Relaxed point defects in Zr2GeS4Se (Pnma)

Each is one defect in a periodic cell, named by the atoms that it adds and removes. Nearby atoms may have rearranged, and its site needn't be the most stable one. Unless it was free, the lattice is the bulk crystal's, which may come from another functional.

Ge in place of one S atom (Ge13S47Se12Zr24, charge -2), loosely relaxed in r2SCAN+rVV10:
96
Lattice="-8.8439 3.6908 0 0 11.0725 0 0 3.6908 -23.6455" pbc="T T T"
S -5.891 8.291 -23.008
S -5.895 12.016 -23.01
S -5.893 15.686 -23.027
Zr -7.598 10.153 -22.581
Zr -7.627 13.837 -22.59
Zr -7.618 17.535 -22.594
S -0.555 4.58 -22.243
S -0.558 8.343 -22.242
S -0.547 12 -22.233
S -3.451 6.466 -20.918
S -3.458 13.831 -20.912
S -3.461 10.157 -20.832
Zr -5.161 15.694 -20.571
Zr -5.225 8.332 -20.525
Zr -5.236 11.991 -20.526
S -6.987 6.432 -20.146
S -6.993 13.883 -20.146
Ge -7.212 10.157 -20.041
Ge -2.981 6.473 -18.577
Ge -3 13.809 -18.567
Ge -3.049 10.148 -18.482
Se -4.662 8.276 -17.896
Se -4.687 12.025 -17.895
Se -4.592 15.693 -17.942
Se -0.305 4.612 -17.513
Se -0.277 8.3 -17.523
Ge -7.352 10.111 -17.508
Se -0.273 11.989 -17.531
Ge -7.487 6.472 -16.999
Ge -7.47 13.804 -16.998
S -2.539 6.462 -15.284
S -2.53 10.131 -15.299
S -2.536 13.865 -15.301
Zr -0.709 4.666 -14.858
Zr -0.701 8.266 -14.864
Zr -0.782 12.004 -14.92
S -7.871 6.445 -14.594
S -7.899 10.15 -14.563
S -7.869 13.858 -14.593
S -4.96 4.62 -13.245
S -4.962 8.299 -13.241
S -4.965 11.994 -13.25
Zr -3.194 6.461 -12.853
Zr -3.205 10.145 -12.876
Zr -3.205 13.841 -12.875
S -1.487 4.611 -12.405
S -1.484 8.308 -12.406
S -1.488 11.996 -12.436
S -7.372 6.457 -11.169
S -7.369 10.145 -11.16
S -7.372 13.836 -11.173
Zr -5.625 4.61 -10.773
Zr -5.622 8.305 -10.77
Zr -5.621 11.991 -10.775
S -3.893 10.15 -10.359
S -3.896 13.837 -10.361
S -3.898 6.455 -10.348
S -0.985 4.615 -9.015
S -0.986 8.3 -9.021
S -0.987 11.993 -9.027
Zr -8.093 6.449 -8.719
Zr -8.086 10.14 -8.718
Zr -8.091 13.83 -8.723
S -6.326 4.607 -8.306
S -6.325 8.297 -8.302
S -6.322 11.993 -8.306
Ge -1.413 4.627 -6.617
Ge -1.417 8.31 -6.629
Ge -1.426 12.004 -6.631
Se -8.616 6.452 -6.076
Se -8.603 10.151 -6.076
Se -8.616 13.84 -6.082
Se -4.179 2.768 -5.755
Se -4.199 10.143 -5.754
Se -4.193 6.464 -5.748
Ge -5.812 4.621 -5.15
Ge -5.815 12.008 -5.152
Ge -5.832 8.311 -5.146
S -1.867 4.618 -3.545
S -1.861 8.3 -3.533
S -1.864 11.985 -3.549
Zr -3.596 2.757 -3.103
Zr -3.614 6.444 -3.087
Zr -3.61 10.149 -3.095
S -5.357 4.604 -2.786
S -5.359 8.307 -2.788
S -5.357 12.001 -2.788
S -8.293 6.462 -1.509
S -8.271 10.156 -1.47
S -8.271 13.835 -1.469
Zr -1.125 0.939 -1.044
Zr -1.127 4.6 -1.041
Zr -1.166 8.303 -1.047
S -2.906 2.768 -0.666
S -2.919 6.465 -0.663
S -2.915 10.145 -0.672

Ge in place of one S atom (Ge13S47Se12Zr24, charge -1, atomic moments summing to 0.6 μB), relaxed in r2SCAN+rVV10:
96
Lattice="-8.8439 3.6908 0 0 11.0725 0 0 3.6908 -23.6455" pbc="T T T"
S -5.864 8.281 -23.04
S -5.867 12.021 -23.045
S -5.876 15.689 -23.03
Zr -7.547 10.151 -22.607
Zr -7.614 13.852 -22.601
Zr -7.615 17.523 -22.597
S -0.5 4.616 -22.216
S -0.502 8.305 -22.221
S -0.531 11.996 -22.221
S -3.42 6.428 -20.879
S -3.445 10.155 -20.869
S -3.418 13.887 -20.878
Zr -5.143 8.282 -20.595
Zr -5.138 12.04 -20.601
Zr -5.19 15.695 -20.562
S -6.963 6.46 -20.151
S -6.965 13.855 -20.155
Ge -7.092 10.161 -19.952
Ge -3.009 6.453 -18.507
Ge -2.981 10.154 -18.503
Ge -3.01 13.837 -18.505
Se -4.643 8.325 -17.952
Se -4.656 11.991 -17.957
Se -4.652 15.693 -17.924
Se -0.32 4.594 -17.529
Se -0.317 8.317 -17.54
Se -0.241 12.002 -17.545
Ge -7.452 10.127 -17.421
Ge -7.465 6.482 -16.975
Ge -7.472 13.799 -16.991
S -2.56 6.46 -15.293
S -2.544 10.141 -15.314
S -2.545 13.861 -15.312
Zr -0.741 4.661 -14.857
Zr -0.743 8.276 -14.864
Zr -0.787 12.006 -14.924
S -7.883 6.453 -14.589
S -7.911 10.156 -14.618
S -7.884 13.849 -14.602
S -4.974 4.617 -13.251
S -4.977 8.301 -13.251
S -4.98 11.997 -13.259
Zr -3.23 10.149 -12.877
Zr -3.225 13.839 -12.871
Zr -3.22 6.46 -12.849
S -1.497 11.995 -12.453
S -1.5 4.613 -12.416
S -1.501 8.309 -12.419
S -7.382 6.456 -11.171
S -7.381 10.145 -11.168
S -7.382 13.838 -11.176
Zr -5.637 4.61 -10.774
Zr -5.637 8.304 -10.773
Zr -5.637 11.991 -10.778
S -3.905 6.457 -10.356
S -3.901 10.149 -10.371
S -3.902 13.836 -10.37
S -0.989 4.612 -9.023
S -0.987 8.301 -9.028
S -0.989 11.992 -9.034
Zr -8.095 6.448 -8.718
Zr -8.089 10.138 -8.719
Zr -8.092 13.83 -8.721
S -6.324 4.607 -8.306
S -6.324 8.297 -8.304
S -6.323 11.991 -8.308
Ge -1.418 4.624 -6.637
Ge -1.422 8.309 -6.646
Ge -1.427 12.004 -6.649
Se -8.62 6.453 -6.079
Se -8.613 10.149 -6.081
Se -8.623 13.839 -6.085
Se -4.182 2.763 -5.734
Se -4.187 6.457 -5.734
Se -4.196 10.145 -5.734
Ge -5.821 4.618 -5.152
Ge -5.832 8.308 -5.148
Ge -5.827 12.006 -5.147
S -1.866 4.608 -3.52
S -1.871 8.299 -3.519
S -1.864 11.986 -3.519
Zr -3.615 2.755 -3.092
Zr -3.63 6.441 -3.089
Zr -3.631 10.147 -3.09
S -5.367 4.603 -2.779
S -5.369 8.301 -2.779
S -5.369 11.998 -2.775
S -8.273 6.456 -1.474
S -8.276 10.151 -1.458
S -8.275 13.833 -1.455
Zr -1.177 8.3 -1.054
Zr -1.144 0.926 -1.036
Zr -1.146 4.604 -1.041
S -2.912 10.145 -0.65
S -2.901 2.764 -0.645
S -2.913 6.454 -0.647

Ge in place of one Se atom (Ge13S48Se11Zr24, charge -2), relaxed in r2SCAN+rVV10:
96
Lattice="-8.8439 3.6908 0 0 11.0725 0 0 3.6908 -23.6455" pbc="T T T"
S -5.896 8.306 -23.003
S -5.892 11.991 -23.007
S -5.897 15.682 -23.012
Zr -7.593 10.111 -22.584
Zr -7.627 13.835 -22.593
Zr -7.592 17.565 -22.59
S -0.554 4.611 -22.212
S -0.543 8.299 -22.216
S -0.541 11.993 -22.223
S -3.482 13.839 -20.869
S -3.496 6.473 -20.798
S -3.477 10.122 -20.766
Zr -5.2 11.98 -20.524
Zr -5.215 15.7 -20.523
Zr -5.255 8.302 -20.427
S -7.005 13.835 -20.158
S -7.054 6.389 -20.142
S -7.044 10.217 -20.137
Ge -3.036 13.842 -18.491
Ge -3.335 6.598 -18.387
Ge -3.372 9.952 -18.356
Se -4.714 12.062 -17.889
Se -4.739 15.618 -17.896
Ge -5.196 8.269 -17.725
Se -0.213 4.633 -17.568
Se -0.317 8.28 -17.555
Se -0.335 12.006 -17.55
Ge -7.354 6.529 -17.051
Ge -7.331 10.081 -17.056
Ge -7.541 13.834 -17.042
S -2.516 6.443 -15.31
S -2.554 10.145 -15.33
S -2.523 13.872 -15.324
Zr -0.757 8.318 -14.97
Zr -0.781 11.982 -14.972
Zr -0.687 4.625 -14.931
S -7.825 6.44 -14.677
S -7.816 10.166 -14.663
S -7.868 13.845 -14.636
S -4.925 4.617 -13.255
S -4.926 8.308 -13.262
S -4.93 11.996 -13.264
Zr -3.153 6.469 -12.88
Zr -3.154 10.15 -12.884
Zr -3.159 13.833 -12.88
S -1.437 4.61 -12.457
S -1.444 8.306 -12.452
S -1.448 12.007 -12.452
S -7.338 6.458 -11.191
S -7.339 10.151 -11.194
S -7.34 13.839 -11.193
Zr -5.584 4.614 -10.801
Zr -5.582 8.308 -10.807
Zr -5.585 11.993 -10.8
S -3.864 6.458 -10.367
S -3.86 10.153 -10.371
S -3.861 13.84 -10.372
S -0.946 4.613 -9.045
S -0.947 8.303 -9.048
S -0.948 11.996 -9.047
Zr -8.043 6.45 -8.743
Zr -8.047 10.141 -8.745
Zr -8.05 13.833 -8.747
S -6.288 4.608 -8.321
S -6.286 8.301 -8.323
S -6.287 11.994 -8.323
Ge -1.385 4.623 -6.658
Ge -1.389 8.313 -6.664
Ge -1.39 12.007 -6.665
Se -8.585 6.456 -6.096
Se -8.586 10.15 -6.099
Se -8.591 13.841 -6.101
Se -4.173 2.766 -5.747
Se -4.171 6.458 -5.747
Se -4.172 10.15 -5.749
Ge -5.806 4.625 -5.161
Ge -5.806 8.311 -5.16
Ge -5.81 12.003 -5.157
S -1.867 4.609 -3.52
S -1.867 8.296 -3.524
S -1.863 11.991 -3.525
Zr -3.621 2.762 -3.092
Zr -3.611 6.449 -3.08
Zr -3.619 10.136 -3.096
S -5.368 4.61 -2.789
S -5.367 8.306 -2.789
S -5.367 11.993 -2.788
S -8.297 6.459 -1.471
S -8.291 10.147 -1.47
S -8.296 13.835 -1.477
Zr -1.161 0.919 -1.037
Zr -1.158 4.603 -1.012
Zr -1.156 8.31 -1.018
S -2.929 2.761 -0.651
S -2.929 6.456 -0.651
S -2.928 10.149 -0.656

Ge in place of one Se atom (Ge13S48Se11Zr24, charge -1, atomic moments summing to 0.6 μB), loosely relaxed in r2SCAN+rVV10:
96
Lattice="-8.8439 3.6908 0 0 11.0725 0 0 3.6908 -23.6455" pbc="T T T"
S -5.89 8.303 -22.989
S -5.88 11.991 -23.004
S -5.882 15.679 -23.006
Zr -7.602 10.13 -22.589
Zr -7.632 13.836 -22.607
Zr -7.602 17.542 -22.598
S -0.533 4.609 -22.22
S -0.538 8.306 -22.223
S -0.538 11.987 -22.226
S -3.476 13.834 -20.853
S -3.465 6.449 -20.799
S -3.45 10.152 -20.768
Zr -5.202 8.301 -20.463
Zr -5.221 11.997 -20.533
Zr -5.223 15.684 -20.529
S -7.008 13.835 -20.151
S -7.012 6.422 -20.138
S -7.017 10.189 -20.136
Ge -3.055 13.829 -18.476
Ge -3.352 6.569 -18.402
Ge -3.413 9.986 -18.387
Se -4.742 12.044 -17.877
Se -4.747 15.623 -17.883
Se -0.248 4.63 -17.573
Ge -5.104 8.252 -17.642
Se -0.319 8.299 -17.588
Se -0.306 11.998 -17.58
Ge -7.415 6.51 -17.031
Ge -7.405 10.111 -17.047
Ge -7.522 13.831 -17.045
S -2.517 6.451 -15.309
S -2.528 10.153 -15.319
S -2.52 13.865 -15.328
Zr -0.746 8.313 -14.957
Zr -0.764 11.993 -14.956
Zr -0.715 4.629 -14.926
S -7.816 6.462 -14.666
S -7.813 10.154 -14.656
S -7.855 13.846 -14.64
S -4.933 4.614 -13.258
S -4.927 8.305 -13.26
S -4.929 12.002 -13.262
Zr -3.173 6.457 -12.869
Zr -3.175 10.153 -12.865
Zr -3.171 13.844 -12.874
S -1.436 4.613 -12.458
S -1.445 8.304 -12.47
S -1.441 12.009 -12.467
S -7.339 6.457 -11.194
S -7.336 10.149 -11.191
S -7.337 13.842 -11.191
Zr -5.591 4.617 -10.787
Zr -5.594 8.3 -10.791
Zr -5.595 11.998 -10.788
S -3.857 6.457 -10.368
S -3.863 10.151 -10.37
S -3.857 13.844 -10.376
S -0.949 8.302 -9.056
S -0.945 11.999 -9.053
S -0.949 4.611 -9.05
Zr -8.046 6.453 -8.739
Zr -8.053 10.139 -8.736
Zr -8.054 13.831 -8.738
S -6.286 4.609 -8.316
S -6.281 8.304 -8.318
S -6.285 11.991 -8.319
Ge -1.386 4.624 -6.665
Ge -1.39 8.313 -6.672
Ge -1.387 12.008 -6.67
Se -8.582 6.459 -6.096
Se -8.587 10.151 -6.092
Se -8.591 13.84 -6.094
Se -4.168 2.765 -5.752
Se -4.165 10.15 -5.752
Se -4.167 6.458 -5.748
Ge -5.806 4.624 -5.165
Ge -5.805 8.313 -5.164
Ge -5.809 12.003 -5.162
S -1.863 4.61 -3.525
S -1.862 8.296 -3.528
S -1.864 11.989 -3.526
Zr -3.628 2.762 -3.106
Zr -3.618 6.449 -3.095
Zr -3.627 10.132 -3.107
S -5.369 4.613 -2.787
S -5.371 8.301 -2.787
S -5.366 11.992 -2.788
S -8.292 6.459 -1.459
S -8.284 10.147 -1.459
S -8.291 13.832 -1.463
Zr -1.175 0.919 -1.053
Zr -1.172 4.604 -1.037
Zr -1.176 8.307 -1.041
S -2.926 2.762 -0.652
S -2.93 6.455 -0.651
S -2.927 10.148 -0.654

Ge in place of one Zr atom (Ge13S48Se12Zr23, charge -2), loosely relaxed in r2SCAN+rVV10:
96
Lattice="-8.8439 3.6908 0 0 11.0725 0 0 3.6908 -23.6455" pbc="T T T"
S -5.924 15.68 -22.965
S -5.887 8.269 -22.948
S -5.895 12.04 -22.942
Ge -7.71 10.15 -22.604
Zr -7.646 13.777 -22.578
Zr -7.635 17.589 -22.591
S -0.587 4.577 -22.25
S -0.602 8.334 -22.243
S -0.549 11.997 -22.221
S -3.494 13.835 -20.852
S -3.477 6.458 -20.834
S -3.465 10.153 -20.826
Zr -5.252 8.345 -20.552
Zr -5.267 11.965 -20.544
Zr -5.213 15.697 -20.543
S -6.993 6.458 -20.093
S -6.955 10.146 -20.054
S -6.993 13.853 -20.082
Ge -3.01 6.439 -18.493
Ge -3.031 10.139 -18.474
Ge -3.01 13.834 -18.51
Se -4.642 8.287 -17.864
Se -4.639 12.012 -17.864
Se -4.647 15.68 -17.876
Se -0.219 4.606 -17.557
Se -0.228 8.307 -17.563
Se -0.231 12 -17.545
Ge -7.388 10.136 -17.112
Ge -7.401 6.448 -17.026
Ge -7.411 13.827 -17.036
S -2.489 6.462 -15.317
S -2.491 10.146 -15.318
S -2.486 13.854 -15.323
Zr -0.692 4.633 -14.914
Zr -0.695 8.305 -14.921
Zr -0.717 12.002 -14.918
S -7.825 6.454 -14.602
S -7.809 10.154 -14.63
S -7.824 13.846 -14.607
S -4.939 4.613 -13.263
S -4.938 8.304 -13.262
S -4.938 11.998 -13.266
Zr -3.184 6.458 -12.876
Zr -3.186 10.15 -12.879
Zr -3.183 13.841 -12.884
S -1.456 4.616 -12.451
S -1.459 8.306 -12.455
S -1.461 11.997 -12.45
S -7.362 6.455 -11.201
S -7.358 10.146 -11.199
S -7.363 13.841 -11.198
Zr -5.626 4.613 -10.781
Zr -5.627 8.3 -10.781
Zr -5.627 11.997 -10.785
S -3.884 6.456 -10.379
S -3.889 10.149 -10.383
S -3.883 13.841 -10.386
S -0.992 4.612 -9.05
S -0.992 8.299 -9.054
S -0.99 11.996 -9.054
Zr -8.102 6.45 -8.745
Zr -8.1 10.137 -8.743
Zr -8.104 13.831 -8.742
S -6.33 4.609 -8.328
S -6.326 8.298 -8.327
S -6.329 11.99 -8.331
Ge -1.428 4.625 -6.633
Ge -1.424 8.314 -6.639
Ge -1.431 12.005 -6.637
Se -8.616 6.455 -6.108
Se -8.611 10.148 -6.103
Se -8.615 13.841 -6.102
Se -4.201 2.764 -5.777
Se -4.197 6.465 -5.771
Se -4.199 10.142 -5.77
Ge -5.822 4.628 -5.159
Ge -5.834 8.313 -5.158
Ge -5.826 11.996 -5.158
S -1.887 4.615 -3.558
S -1.887 11.98 -3.564
S -1.866 8.3 -3.54
Zr -3.621 2.755 -3.113
Zr -3.619 6.45 -3.096
Zr -3.621 10.133 -3.093
S -5.375 4.611 -2.807
S -5.383 8.301 -2.806
S -5.376 11.991 -2.805
S -8.297 13.832 -1.458
S -8.329 6.464 -1.443
S -8.306 10.151 -1.445
Zr -1.159 0.945 -1.031
Zr -1.179 4.591 -1.015
Zr -1.191 8.305 -1.004
S -2.975 2.763 -0.681
S -2.967 6.471 -0.674
S -2.961 10.143 -0.672

Ge in place of one Zr atom (Ge13S48Se12Zr23, charge -1, atomic moments summing to 0.7 μB), loosely relaxed in r2SCAN+rVV10:
96
Lattice="-8.8439 3.6908 0 0 11.0725 0 0 3.6908 -23.6455" pbc="T T T"
S -5.952 8.345 -22.984
S -5.96 11.956 -22.98
S -5.921 15.682 -23.002
Ge -7.709 10.147 -22.597
Zr -7.644 13.798 -22.59
Zr -7.637 17.57 -22.596
S -0.526 4.651 -22.2
S -0.535 8.263 -22.198
S -0.544 11.997 -22.191
S -3.482 6.459 -20.875
S -3.467 10.149 -20.851
S -3.487 13.831 -20.88
Zr -5.24 8.332 -20.569
Zr -5.248 11.974 -20.564
Zr -5.213 15.692 -20.564
S -6.994 10.147 -20.166
S -6.983 6.453 -20.124
S -6.986 13.851 -20.12
Ge -3.031 6.452 -18.516
Ge -3.042 10.142 -18.483
Ge -3.043 13.812 -18.513
Se -4.669 8.297 -17.903
Se -4.686 11.993 -17.9
Se -4.659 15.683 -17.914
Se -0.258 4.601 -17.574
Se -0.26 8.315 -17.577
Se -0.238 12 -17.565
Ge -7.444 10.138 -17.092
Ge -7.425 6.454 -17.021
Ge -7.432 13.826 -17.029
S -2.51 6.465 -15.332
S -2.51 10.156 -15.332
S -2.511 13.846 -15.334
Zr -0.729 4.628 -14.926
Zr -0.728 8.311 -14.927
Zr -0.734 12.005 -14.927
S -7.829 10.152 -14.654
S -7.839 6.462 -14.619
S -7.838 13.843 -14.624
S -4.94 4.617 -13.272
S -4.94 8.306 -13.272
S -4.94 11.998 -13.273
Zr -3.192 6.461 -12.874
Zr -3.193 10.152 -12.877
Zr -3.192 13.843 -12.878
S -1.456 4.618 -12.465
S -1.456 8.308 -12.465
S -1.458 11.998 -12.463
S -7.356 6.457 -11.196
S -7.356 10.148 -11.199
S -7.356 13.841 -11.197
Zr -5.616 4.613 -10.787
Zr -5.617 8.305 -10.789
Zr -5.618 11.996 -10.79
S -3.873 6.459 -10.385
S -3.874 10.151 -10.386
S -3.873 13.84 -10.386
S -0.972 11.993 -9.05
S -0.973 4.612 -9.049
S -0.972 8.302 -9.049
Zr -8.078 6.449 -8.736
Zr -8.076 10.139 -8.738
Zr -8.077 13.831 -8.736
S -6.303 4.609 -8.325
S -6.303 8.299 -8.326
S -6.304 11.99 -8.327
Ge -1.403 4.624 -6.655
Ge -1.401 8.312 -6.656
Ge -1.405 12.006 -6.657
Se -8.597 6.457 -6.097
Se -8.594 10.148 -6.097
Se -8.596 13.841 -6.097
Se -4.175 2.765 -5.742
Se -4.167 6.46 -5.731
Se -4.17 10.146 -5.732
Ge -5.809 4.625 -5.157
Ge -5.813 11.999 -5.16
Ge -5.81 8.311 -5.148
S -1.872 4.606 -3.503
S -1.869 8.298 -3.493
S -1.872 11.99 -3.504
Zr -3.634 2.758 -3.09
Zr -3.63 6.446 -3.074
Zr -3.631 10.138 -3.073
S -5.383 4.611 -2.787
S -5.381 8.301 -2.779
S -5.384 11.992 -2.788
S -8.303 6.458 -1.366
S -8.31 10.147 -1.434
S -8.308 13.837 -1.438
Zr -1.185 0.938 -1.009
Zr -1.192 4.598 -1.001
Zr -1.194 8.302 -0.995
S -2.967 2.765 -0.641
S -2.953 6.459 -0.63
S -2.95 10.145 -0.627
